Relaxed structures: Fm-3m Au(110) on F-43m CuI(110)

2 cells of Au(110) on 1 of CuI(110), with [001] along [1-10]; the film is strained by +2.9% and +2.9% in the plane and −3.1% along its normal. The learned potential PET-MAD placed the film on the substrate, for up to three pairs of terminations. DFT then relaxed up to 6 Å on each side of the interface, with the rest of the substrate held and the rest of the film rigid, and the same atoms of each slab alone.

The interface (Au16Cu9I9), relaxed in r2SCAN+rVV10:
34
Lattice="4.2321 0 0 0 5.9851 0 0 0 43.2" pbc="T T F"
I 2.1 1.431 7.02
Cu 4.214 0.667 8.212
Cu 2.138 2.717 9.203
I 0.013 4.346 9.335
Cu 0.006 5.941 11.336
I 2.12 1.448 11.458
Cu 2.116 2.993 13.532
I 0 4.489 13.532
Cu 0 0 15.648
I 2.116 1.496 15.648
Cu 2.116 2.993 17.764
I 0 4.489 17.764
I 2.114 1.458 19.843
Cu 4.23 5.925 19.944
Cu 2.11 3.121 21.801
I 4.226 4.522 22.094
I 2.104 1.457 23.892
Cu 4.217 0.733 25.355
Au 2.088 2.634 26.501
Au 2.094 5.55 26.524
Au 4.207 4.138 27.677
Au 4.203 1.144 27.866
Au 2.082 2.754 29.252
Au 2.082 5.699 29.312
Au 4.195 4.233 30.616
Au 4.193 1.271 30.658
Au 2.075 2.76 32.084
Au 2.075 5.752 32.084
Au 4.19 1.263 33.423
Au 4.19 4.255 33.423
Au 2.076 2.756 35.027
Au 2.076 5.749 35.027
Au 4.194 1.26 36.161
Au 4.194 4.253 36.161

The strained slab of Fm-3m Au(110) alone (Au16), relaxed in r2SCAN+rVV10:
16
Lattice="4.2321 0 0 0 5.9851 0 0 0 23.04" pbc="T T F"
Au 2.069 2.746 6.746
Au 2.069 5.739 6.746
Au 4.185 1.25 7.874
Au 4.185 4.242 7.874
Au 2.067 2.745 9.473
Au 2.067 5.737 9.473
Au 4.182 1.248 10.777
Au 4.182 4.241 10.777
Au 2.066 2.744 12.247
Au 2.066 5.737 12.247
Au 4.181 1.247 13.585
Au 4.181 4.239 13.585
Au 2.067 2.741 15.19
Au 2.067 5.733 15.19
Au 4.185 1.244 16.324
Au 4.185 4.237 16.324
